Relaxed point defects in Zr12Co15Al32 (R-3m)

Each is one defect in a periodic cell, named by the atoms that it adds and removes. Nearby atoms may have rearranged, and its site needn't be the most stable one. Unless it was free, the lattice is the bulk crystal's, which may come from another functional.

One Co vacancy (Al32Co14Zr12, net moment 15 μB), relaxed in r2SCAN:
58
Lattice="4.2529 7.3662 0 0 -14.7325 0 0 -24.5541 -13.8911" pbc="T T T"
Al 0 -29.465 -12.887
Al 0 -36.012 -12.734
Al 1.417 -33.558 -12.734
Al 2.836 -26.191 -12.734
Zr 2.558 -30.942 -12.506
Zr 0 -26.511 -12.506
Zr 1.694 -23.576 -12.506
Al 0 -31.793 -11.243
Al 2.016 -28.301 -11.243
Al 2.237 -20.935 -11.243
Co 0 -29.465 -10.418
Co 2.127 -25.782 -10.418
Al 0 -24.554 -10.416
Co 0 -22.099 -10.418
Al 0 -19.643 -10.421
Co 2.126 -18.416 -10.418
Al 0 -27.137 -9.594
Al 2.237 -23.263 -9.594
Al 2.016 -15.896 -9.594
Zr 1.694 -20.621 -8.33
Zr 0 -17.687 -8.33
Zr 2.559 -13.255 -8.33
Al 1.417 -25.372 -8.103
Al 0 -22.918 -8.103
Al 2.836 -18.006 -8.103
Al 0 -14.732 -7.949
Co 2.126 -15.96 -6.946
Co 0 -12.277 -6.946
Co 2.126 -8.594 -6.946
Al 0 -24.554 -5.942
Al 0 -16.369 -5.788
Al 1.417 -13.914 -5.788
Al 2.836 -6.548 -5.788
Zr 0 -21.6 -5.561
Zr 1.694 -18.665 -5.561
Zr 2.559 -11.299 -5.561
Al 2.237 -16.024 -4.297
Al 0 -12.149 -4.297
Al 2.016 -8.658 -4.297
Al 0 -19.643 -3.47
Co 0 -17.188 -3.473
Al 0 -14.732 -3.475
Co 2.127 -13.505 -3.473
Co 0 -9.822 -3.473
Co 2.126 -6.138 -3.473
Al 2.016 -10.986 -2.649
Al 0 -7.494 -2.649
Al 2.237 -3.619 -2.649
Zr 0 -12.776 -1.385
Zr 2.558 -8.345 -1.385
Zr 1.694 -0.978 -1.385
Al 1.417 -5.729 -1.157
Al 0 -3.275 -1.157
Al 2.836 1.637 -1.157
Al 0 -9.822 -1.004
Co 0 -7.366 0
Co 2.126 -3.683 0
Co 2.126 3.683 0
